Relaxed structures from a DFT study of Al at the Σ5 (310)[001] symmetric tilt grain boundary in fcc Rh

They can include metastable forms and reference structures, such as a clean host or a free molecule. Learned potentials proposed many of the starting structures, and made any amorphous part.

A slab (AlRh151), relaxed in r2SCAN with the first 24 atoms held:
152
Lattice="7.6012 6.0093 0 -7.6012 6.0093 0 0 0 35.29" pbc="T T F"
Rh -1.902 2.07 15.888
Rh 1.899 2.069 15.888
Rh -1.902 8.079 15.888
Rh 1.899 8.079 15.888
Rh -3.802 3.863 16.633
Rh -0.002 3.863 16.633
Rh 3.799 3.863 16.633
Rh -0.002 9.872 16.633
Rh -5.702 5.768 17.058
Rh -1.902 5.768 17.058
Rh 1.899 5.768 17.058
Rh 5.699 5.768 17.058
Rh -1.902 2.848 18.229
Rh 1.899 2.848 18.229
Rh -1.902 8.857 18.229
Rh 1.899 8.857 18.229
Rh -0.002 0.94 18.611
Rh -3.802 6.949 18.611
Rh -0.002 6.949 18.611
Rh 3.799 6.949 18.611
Rh -5.702 5.164 19.42
Rh -1.902 5.164 19.42
Rh 1.899 5.164 19.42
Rh 5.699 5.164 19.42
Rh -1.906 3.291 6.494
Rh 1.895 3.291 6.494
Rh -1.905 9.3 6.494
Rh 1.895 9.3 6.494
Rh -3.805 5.057 7.042
Rh -0.005 5.057 7.042
Rh 3.796 5.057 7.042
Rh -0.005 11.066 7.042
Rh -5.705 6.87 7.573
Rh -1.904 6.87 7.573
Rh 1.896 6.87 7.573
Rh 5.697 6.87 7.573
Rh -0.006 2.652 8.119
Rh -3.806 8.661 8.119
Rh -0.006 8.661 8.119
Rh 3.795 8.661 8.119
Rh -1.906 4.493 8.758
Rh 1.895 4.493 8.758
Rh -1.906 10.503 8.758
Rh 1.895 10.503 8.758
Rh -0.004 0.302 9.364
Rh -3.804 6.311 9.365
Rh -0.004 6.311 9.364
Rh 3.797 6.311 9.365
Rh -1.904 2.077 9.946
Rh 1.897 2.077 9.946
Rh -1.904 8.086 9.946
Rh 1.897 8.086 9.946
Rh -3.804 3.882 10.555
Rh -0.004 3.882 10.555
Rh 3.797 3.882 10.555
Rh -0.004 9.891 10.555
Rh -5.704 5.674 11.141
Rh -1.903 5.674 11.141
Rh 1.897 5.674 11.141
Rh 5.698 5.674 11.141
Rh -0.003 1.472 11.761
Rh -3.804 7.481 11.761
Rh -0.003 7.481 11.761
Rh 3.797 7.481 11.761
Rh -1.903 3.264 12.361
Rh 1.898 3.264 12.361
Rh -1.903 9.273 12.361
Rh 1.898 9.273 12.361
Rh -3.803 5.068 12.95
Rh -0.003 5.068 12.95
Rh 3.798 5.068 12.951
Rh -0.003 11.077 12.95
Rh -5.704 6.869 13.543
Rh -1.904 6.868 13.543
Rh 1.897 6.869 13.543
Rh 5.698 6.868 13.543
Rh -0.003 2.662 14.161
Rh -3.804 8.671 14.161
Rh -0.003 8.672 14.161
Rh 3.798 8.671 14.161
Rh -1.902 4.473 14.779
Rh 1.898 4.473 14.779
Rh -1.902 10.483 14.78
Rh 1.899 10.483 14.779
Rh -0.001 0.261 15.372
Rh -3.802 6.271 15.371
Rh -0.001 6.271 15.372
Rh 3.799 6.271 15.371
Rh -3.801 3.356 19.916
Rh -0.002 3.357 19.916
Rh 3.8 3.355 19.918
Rh -0.002 9.365 19.918
Rh -1.901 1.56 20.504
Rh 1.899 1.558 20.496
Rh -1.902 7.567 20.497
Rh 1.899 7.567 20.496
Rh -3.805 5.757 21.128
Rh -0.002 5.758 21.128
Rh 3.798 5.759 21.126
Rh -0.003 11.768 21.126
Rh -1.904 3.952 21.748
Rh 1.899 3.953 21.745
Rh -1.904 9.961 21.749
Rh 1.894 9.962 21.746
Rh 0.004 2.156 22.337
Rh -3.806 8.159 22.335
Rh -0.001 8.16 22.335
Rh 3.79 8.165 22.337
Rh -5.707 6.354 22.929
Rh -1.903 6.359 22.926
Rh 1.901 6.354 22.928
Rh 5.698 6.373 22.903
Rh -3.804 4.565 23.527
Rh -0.003 4.565 23.526
Rh 3.8 4.564 23.529
Rh -0.008 10.573 23.53
Rh 1.888 2.755 24.135
Rh 1.905 8.763 24.135
Rh -1.904 2.763 24.155
Rh -1.904 8.763 24.152
Rh -0.007 0.964 24.733
Rh -3.808 6.972 24.729
Rh -0.002 6.972 24.73
Rh 3.799 6.972 24.734
Rh -5.71 5.17 25.343
Rh -1.904 5.169 25.343
Rh 1.9 5.17 25.343
Rh 5.697 5.16 25.323
Rh -3.809 3.391 25.925
Rh 0 3.392 25.925
Rh 3.804 3.389 25.928
Rh -0.013 9.4 25.93
Rh -1.905 1.562 26.543
Rh 1.908 1.583 26.528
Rh -1.905 7.588 26.531
Rh 1.881 7.593 26.529
Rh -3.812 5.746 27.17
Rh -0.001 5.746 27.17
Rh 3.809 5.74 27.154
Rh -0.02 11.749 27.154
Rh -1.906 3.945 27.711
Rh 1.907 3.953 27.71
Rh 1.885 9.963 27.711
Al -1.907 10.01 27.757
Rh 0.009 2.128 28.243
Rh 3.782 8.136 28.242
Rh -3.801 8.154 28.259
Rh -0.01 8.154 28.26
Rh -5.72 6.368 28.795
Rh -1.905 6.372 28.781
Rh 1.909 6.367 28.796
Rh 5.696 6.36 28.82

A slab (Rh152), relaxed in r2SCAN with the first 24 atoms held:
152
Lattice="7.6012 6.0093 0 -7.6012 6.0093 0 0 0 35.29" pbc="T T F"
Rh -1.902 2.07 15.888
Rh 1.899 2.069 15.888
Rh -1.902 8.079 15.888
Rh 1.899 8.079 15.888
Rh -3.802 3.863 16.633
Rh -0.002 3.863 16.633
Rh 3.799 3.863 16.633
Rh -0.002 9.872 16.633
Rh -5.702 5.768 17.058
Rh -1.902 5.768 17.058
Rh 1.899 5.768 17.058
Rh 5.699 5.768 17.058
Rh -1.902 2.848 18.229
Rh 1.899 2.848 18.229
Rh -1.902 8.857 18.229
Rh 1.899 8.857 18.229
Rh -0.002 0.94 18.611
Rh -3.802 6.949 18.611
Rh -0.002 6.949 18.611
Rh 3.799 6.949 18.611
Rh -5.702 5.164 19.42
Rh -1.902 5.164 19.42
Rh 1.899 5.164 19.42
Rh 5.699 5.164 19.42
Rh -1.906 3.289 6.496
Rh 1.895 3.289 6.496
Rh -1.905 9.299 6.496
Rh 1.895 9.299 6.496
Rh -3.805 5.055 7.044
Rh -0.005 5.055 7.044
Rh 3.796 5.055 7.044
Rh -0.005 11.064 7.044
Rh -5.705 6.868 7.575
Rh -1.905 6.868 7.575
Rh 1.896 6.868 7.575
Rh 5.697 6.868 7.575
Rh -0.005 2.65 8.121
Rh -3.806 8.66 8.121
Rh -0.005 8.66 8.121
Rh 3.795 8.66 8.121
Rh -1.906 4.492 8.76
Rh 1.895 4.492 8.76
Rh -1.906 10.502 8.76
Rh 1.895 10.501 8.76
Rh -0.004 0.301 9.366
Rh -3.805 6.31 9.366
Rh -0.004 6.31 9.366
Rh 3.797 6.31 9.366
Rh -1.904 2.075 9.948
Rh 1.897 2.075 9.948
Rh -1.904 8.085 9.948
Rh 1.897 8.085 9.948
Rh -3.805 3.881 10.557
Rh -0.004 3.881 10.557
Rh 3.797 3.881 10.557
Rh -0.004 9.89 10.557
Rh -5.704 5.673 11.142
Rh -1.903 5.673 11.142
Rh 1.897 5.673 11.142
Rh 5.698 5.673 11.142
Rh -0.003 1.471 11.763
Rh -3.804 7.48 11.763
Rh -0.003 7.48 11.763
Rh 3.797 7.48 11.763
Rh -1.903 3.263 12.362
Rh 1.898 3.263 12.362
Rh -1.903 9.273 12.362
Rh 1.898 9.273 12.362
Rh -3.804 5.067 12.951
Rh -0.003 5.067 12.952
Rh 3.798 5.067 12.951
Rh -0.003 11.077 12.951
Rh -5.704 6.868 13.544
Rh -1.904 6.868 13.544
Rh 1.897 6.868 13.544
Rh 5.698 6.868 13.544
Rh -0.003 2.662 14.162
Rh -3.803 8.671 14.162
Rh -0.003 8.671 14.162
Rh 3.798 8.671 14.162
Rh -1.902 4.473 14.78
Rh 1.899 4.473 14.78
Rh -1.902 10.482 14.78
Rh 1.899 10.482 14.78
Rh -0.001 0.261 15.372
Rh -3.802 6.271 15.372
Rh -0.001 6.271 15.372
Rh 3.8 6.271 15.372
Rh -3.802 3.355 19.917
Rh -0.001 3.355 19.916
Rh 3.8 3.355 19.916
Rh -0.001 9.364 19.916
Rh -1.902 1.558 20.497
Rh 1.899 1.558 20.496
Rh -1.902 7.567 20.497
Rh 1.899 7.568 20.497
Rh -3.803 5.757 21.127
Rh -0.003 5.757 21.126
Rh 3.798 5.757 21.127
Rh -0.003 11.766 21.126
Rh -1.904 3.951 21.747
Rh 1.897 3.951 21.747
Rh -1.903 9.96 21.747
Rh 1.897 9.96 21.747
Rh -0.003 2.149 22.332
Rh -3.804 8.159 22.332
Rh -0.003 8.159 22.332
Rh 3.798 8.159 22.332
Rh -5.703 6.358 22.924
Rh -1.903 6.358 22.924
Rh 1.898 6.358 22.924
Rh 5.699 6.358 22.924
Rh -3.804 4.564 23.525
Rh -0.003 4.564 23.525
Rh 3.798 4.564 23.525
Rh -0.003 10.573 23.525
Rh -1.903 2.756 24.145
Rh 1.897 2.756 24.145
Rh -1.903 8.765 24.145
Rh 1.897 8.765 24.145
Rh -0.004 0.965 24.73
Rh -3.805 6.974 24.73
Rh -0.004 6.974 24.73
Rh 3.797 6.974 24.73
Rh -5.704 5.168 25.339
Rh -1.904 5.169 25.339
Rh 1.897 5.168 25.339
Rh 5.697 5.169 25.339
Rh -3.805 3.393 25.92
Rh -0.004 3.393 25.92
Rh 3.797 3.393 25.92
Rh -0.004 9.403 25.92
Rh -1.905 1.576 26.527
Rh 1.895 1.575 26.527
Rh -1.905 7.585 26.527
Rh 1.895 7.585 26.527
Rh -3.806 5.744 27.165
Rh -0.005 5.744 27.165
Rh 3.795 5.743 27.166
Rh -0.005 11.752 27.166
Rh -1.905 3.952 27.711
Rh 1.896 3.952 27.711
Rh -1.905 9.961 27.712
Rh 1.896 9.961 27.711
Rh -0.005 2.139 28.243
Rh -3.806 8.148 28.243
Rh -0.004 8.148 28.243
Rh 3.796 8.148 28.243
Rh -5.706 6.383 28.791
Rh -1.905 6.383 28.791
Rh 1.895 6.383 28.791
Rh 5.696 6.382 28.791
